Relaxed structures: I4/mmm XeF2(101) on F-43m GaAs(100)

4 cells of XeF2(101) on 4 of GaAs(100), with [10-1] along [01-1]; the film is strained by −1.9% and −2.9% in the plane and +1.9% along its normal. The learned potential PET-MAD placed the film on the substrate, for up to three pairs of terminations. DFT then relaxed up to 6 Å on each side of the interface, with the rest of the substrate held and the rest of the film rigid, and the same atoms of each slab alone.

The interface (32 As, 48 F, 32 Ga and 24 Xe atoms), relaxed in r2SCAN+rVV10:
136
Lattice="0 7.9899 0 -7.9899 0 0 0 0 57.6" pbc="T T F"
Ga 0.001 -0.001 6.708
Ga -3.994 3.994 6.708
As -3.998 1.708 6.803
As -0.006 2.286 6.803
As -0.003 5.703 6.803
As -4.001 6.281 6.803
Ga -5.996 1.995 8.311
Ga -2.002 1.996 8.31
Ga -5.997 5.991 8.31
Ga -2.001 5.99 8.311
As -5.991 3.991 9.757
As -2 3.992 9.758
As -5.995 7.987 9.758
As -1.996 7.986 9.757
Ga -3.995 0 11.166
Ga 0 0 11.166
Ga -3.995 3.995 11.166
Ga 0 3.995 11.166
As -3.995 1.998 12.578
As 0 1.998 12.578
As -3.995 5.992 12.578
As 0 5.992 12.578
Ga -5.992 1.998 13.991
Ga -1.998 1.998 13.991
Ga -5.992 5.992 13.991
Ga -1.998 5.992 13.991
As -5.992 0 15.403
As -1.998 0 15.403
As -5.992 3.995 15.403
As -1.998 3.995 15.403
Ga -3.995 0 16.816
Ga 0 0 16.816
Ga -3.995 3.995 16.816
Ga 0 3.995 16.816
As -3.995 1.998 18.228
As 0 1.998 18.228
As -3.995 5.992 18.228
As 0 5.992 18.228
Ga -5.992 1.998 19.64
Ga -1.998 1.998 19.64
Ga -5.992 5.992 19.64
Ga -1.998 5.992 19.64
As -5.992 0 21.053
As -1.998 0 21.053
As -5.992 3.995 21.053
As -1.998 3.995 21.053
Ga -0.003 0.011 22.393
Ga -3.999 4.002 22.513
Ga -0.001 3.998 22.453
Ga -3.995 0.003 22.554
As -0.033 1.963 23.777
As -0.032 6.043 23.761
As -4.021 2.032 23.996
As -4.026 5.972 23.996
Ga -6.13 1.938 25.321
Ga -1.916 2.078 25.34
Ga -1.909 5.975 25.325
Ga -6.141 6.1 25.317
As -6.811 4.02 26.513
As -1.935 0.023 26.681
As -1.358 4.03 26.718
As -6.321 0.026 26.787
Ga -4.103 7.64 27.823
F -4.153 5.936 28.349
Ga -7.223 4.03 28.879
F -0.003 2.481 29.222
F -7.818 5.638 29.272
F -4.238 0.556 29.469
F -1.95 1.165 30.821
Xe -5.67 3.705 31.086
Xe -4.412 7.461 31.418
Xe -0.492 7.917 31.454
Xe -1.913 4.264 31.58
F -7.163 6.528 32.045
F -6.087 1.467 32.634
F -4.59 6.375 33.003
F -4.452 3.613 34.19
F -2.41 7.61 34.214
F -0.392 3.683 34.338
F -6.549 7.723 34.458
Xe -4.481 1.917 35.278
Xe -2.449 5.927 35.342
Xe -0.418 1.957 35.361
Xe -6.494 5.978 35.413
F -4.456 0.235 36.409
F -0.461 0.235 36.409
F -6.453 4.23 36.409
F -2.458 4.23 36.409
F -6.542 1.761 37.953
F -2.547 1.761 37.953
F -4.545 5.755 37.953
F -0.55 5.755 37.953
Xe -6.494 0.018 38.987
Xe -2.499 0.018 38.987
Xe -4.496 4.013 38.987
Xe -0.501 4.013 38.987
F -4.456 2.273 40.025
F -0.461 2.273 40.025
F -6.453 6.268 40.025
F -2.458 6.268 40.025
F -6.542 3.799 41.569
F -2.547 3.799 41.569
F -4.545 7.794 41.569
F -0.55 7.794 41.569
Xe -6.494 2.057 42.603
Xe -2.499 2.057 42.603
Xe -4.496 6.052 42.603
Xe -0.501 6.052 42.603
F -6.453 0.317 43.641
F -2.458 0.317 43.641
F -4.456 4.311 43.641
F -0.461 4.311 43.641
F -4.545 1.842 45.185
F -0.55 1.842 45.185
F -6.542 5.837 45.185
F -2.547 5.837 45.185
Xe -4.533 0.134 46.271
Xe -0.538 0.134 46.271
Xe -6.531 4.129 46.271
Xe -2.536 4.129 46.271
F -6.528 2.421 47.368
F -2.533 2.421 47.368
F -4.53 6.416 47.368
F -0.535 6.416 47.368
F -6.525 0.031 48.889
F -2.53 0.031 48.889
F -4.528 4.026 48.889
F -0.533 4.026 48.889
Xe -4.522 2.305 49.967
Xe -0.527 2.305 49.967
Xe -6.52 6.3 49.967
Xe -2.525 6.3 49.967
F -4.524 0.609 51.067
F -0.529 0.609 51.067
F -6.522 4.604 51.067
F -2.527 4.604 51.067

The strained slab of I4/mmm XeF2(101) alone (48 F and 24 Xe atoms), relaxed in r2SCAN+rVV10:
72
Lattice="0 7.9899 0 -7.9899 0 0 0 0 33.6" pbc="T T F"
F -4.653 1.858 6.589
F -0.657 1.855 6.589
F -6.649 5.848 6.591
F -2.656 5.847 6.59
Xe -4.65 0.153 7.642
Xe -0.655 0.152 7.643
Xe -6.646 4.148 7.646
Xe -2.651 4.147 7.646
F -6.646 2.431 8.7
F -2.652 2.43 8.7
F -4.649 6.427 8.699
F -0.654 6.424 8.698
F -4.647 3.973 10.264
F -0.653 3.969 10.252
F -6.646 7.969 10.261
F -2.651 7.968 10.264
Xe -4.637 2.27 11.335
Xe -0.643 2.269 11.33
Xe -6.634 6.268 11.337
Xe -2.64 6.268 11.339
F -4.624 0.571 12.411
F -0.629 0.571 12.411
F -6.621 4.566 12.411
F -2.626 4.566 12.411
F -6.71 2.096 13.955
F -2.715 2.096 13.955
F -4.713 6.091 13.955
F -0.718 6.091 13.955
Xe -6.662 0.354 14.989
Xe -2.667 0.354 14.989
Xe -4.664 4.349 14.989
Xe -0.669 4.349 14.989
F -4.624 2.609 16.027
F -0.629 2.609 16.027
F -6.621 6.604 16.027
F -2.626 6.604 16.027
F -4.713 0.139 17.571
F -0.718 0.139 17.571
F -6.71 4.134 17.571
F -2.715 4.134 17.571
Xe -6.662 2.392 18.605
Xe -2.667 2.392 18.605
Xe -4.664 6.387 18.605
Xe -0.669 6.387 18.605
F -6.621 0.652 19.643
F -2.626 0.652 19.643
F -4.624 4.647 19.643
F -0.629 4.647 19.643
F -4.713 2.178 21.187
F -0.718 2.178 21.187
F -6.71 6.172 21.187
F -2.715 6.172 21.187
Xe -4.701 0.469 22.273
Xe -0.707 0.469 22.273
Xe -6.699 4.464 22.273
Xe -2.704 4.464 22.273
F -6.696 2.757 23.37
F -2.701 2.757 23.37
F -4.698 6.751 23.37
F -0.703 6.751 23.37
F -6.693 0.367 24.891
F -2.698 0.367 24.891
F -4.696 4.362 24.891
F -0.701 4.362 24.891
Xe -4.691 2.64 25.969
Xe -0.696 2.64 25.969
Xe -6.688 6.635 25.969
Xe -2.693 6.635 25.969
F -4.692 0.945 27.069
F -0.697 0.945 27.069
F -6.69 4.94 27.069
F -2.695 4.94 27.069
